Relaxed structures: P2/c YTaO4(001) on P21/c TaON(100)

1 cell of YTaO4(001) on 1 of TaON(100), with [100] along [010]; the film is strained by −1.5% and −4.8% in the plane and +2.4% along its normal. The learned potential PET-MAD placed the film on the substrate, for up to three pairs of terminations. DFT then relaxed up to 6 Å on each side of the interface, with the rest of the substrate held and the rest of the film rigid, and the same atoms of each slab alone.

The interface (16 N, 44 O, 23 Ta and 7 Y atoms), relaxed in r2SCAN+rVV10:
90
Lattice="5.0313 0 0 0 5.1739 0 0 0 51.2" pbc="T T F"
O 1.169 0.209 6.657
O 1.349 2.797 6.657
Ta 2.157 1.401 7.799
Ta 0.357 3.987 7.802
N 3.767 0.172 8.39
N 3.779 2.757 8.392
N 1.295 0.059 9.144
N 1.22 2.645 9.145
Ta 4.754 1.399 9.759
Ta 2.793 3.986 9.757
O 3.395 2.288 10.885
O 4.152 4.875 10.884
O 0.858 1.373 11.538
O 1.659 3.96 11.536
Ta 2.291 2.242 12.641
Ta 0.225 4.829 12.641
N 3.742 0.995 13.372
N 3.805 3.582 13.372
N 1.29 0.886 13.932
N 1.226 3.473 13.932
Ta 4.807 2.226 14.663
Ta 2.74 4.813 14.663
O 4.168 0.496 15.787
O 3.379 3.083 15.787
O 0.864 2.208 16.405
O 1.652 4.795 16.405
Ta 0.225 0.478 17.529
Ta 2.291 3.065 17.529
N 3.742 1.818 18.26
N 3.805 4.405 18.26
N 1.29 1.709 18.82
N 1.226 4.296 18.82
Ta 2.74 0.463 19.551
Ta 4.807 3.049 19.551
O 4.173 1.315 20.669
O 3.378 3.904 20.671
O 1.65 0.442 21.296
O 0.87 3.029 21.297
Ta 0.235 1.308 22.418
Ta 2.284 3.886 22.419
N 3.807 0.049 23.12
N 3.738 2.631 23.102
N 1.299 2.544 23.732
N 1.216 5.134 23.726
Ta 2.77 1.281 24.428
Ta 4.772 3.896 24.412
O 4.182 2.173 25.491
O 3.308 4.69 25.516
O 1.86 1.603 26.328
O 0.571 4.247 26.358
Y 3.337 3.175 27.27
Ta 0.917 0.5 27.49
O 4.483 1.46 28.143
O 2.146 4.707 28.612
O 4.738 4.186 28.924
O 1.994 2.105 29.028
Ta 1.011 3.364 30.036
Y 3.531 0.622 30.055
O 4.905 2.184 30.904
O 2.337 4.128 31.246
O 4.998 4.716 31.533
O 2.439 1.493 31.886
Ta 1.28 0.327 32.73
Y 3.794 3.099 32.729
O 0.119 1.494 33.574
O 2.603 4.759 33.97
O 0.25 4.147 34.181
O 2.738 2.24 34.577
Y 4.09 0.631 35.421
Ta 1.573 3.402 35.421
O 0.414 2.235 36.265
O 2.898 4.146 36.662
O 0.546 4.756 36.872
O 3.031 1.493 37.267
Ta 1.872 0.327 38.112
Y 4.387 3.099 38.111
O 0.711 1.494 38.956
O 3.176 4.696 39.289
O 0.804 4.153 39.632
O 3.265 2.163 39.941
Y 4.639 0.615 40.814
Ta 2.124 3.337 40.802
O 1.038 2.126 41.729
O 3.404 4.212 41.889
O 0.966 4.655 42.425
O 3.602 1.556 42.711
Ta 2.263 0.475 43.473
Y 4.786 3.132 43.535
O 1.195 1.612 44.449
O 3.179 4.461 44.536

The strained slab of P2/c YTaO4(001) alone (28 O, 7 Ta and 7 Y atoms), relaxed in r2SCAN+rVV10:
42
Lattice="5.0313 0 0 0 5.1739 0 0 0 32" pbc="T T F"
O 5.008 4.447 6.905
O 1.946 1.582 6.99
Y 3.379 3.12 7.87
Ta 0.872 0.461 7.981
O 4.556 1.559 8.716
O 2.186 4.63 9.012
O 4.778 4.22 9.533
O 2.079 2.095 9.691
Y 3.53 0.604 10.611
Ta 1.017 3.329 10.624
O 4.904 2.156 11.484
O 2.343 4.139 11.791
O 4.998 4.688 12.131
O 2.432 1.484 12.468
Ta 1.273 0.319 13.312
Y 3.788 3.091 13.311
O 0.112 1.485 14.156
O 2.596 4.75 14.552
O 0.243 4.138 14.763
O 2.731 2.231 15.159
Y 4.083 0.622 16.003
Ta 1.566 3.393 16.003
O 0.408 2.226 16.847
O 2.891 4.137 17.243
O 0.539 4.748 17.453
O 3.025 1.484 17.849
Ta 1.865 0.319 18.694
Y 4.38 3.091 18.693
O 0.704 1.485 19.538
O 3.169 4.687 19.871
O 0.797 4.145 20.214
O 3.258 2.154 20.523
Y 4.633 0.607 21.395
Ta 2.117 3.328 21.384
O 1.031 2.118 22.31
O 3.398 4.204 22.471
O 0.959 4.646 23.007
O 3.595 1.548 23.293
Ta 2.256 0.466 24.055
Y 4.779 3.124 24.117
O 1.188 1.603 25.031
O 3.172 4.452 25.118
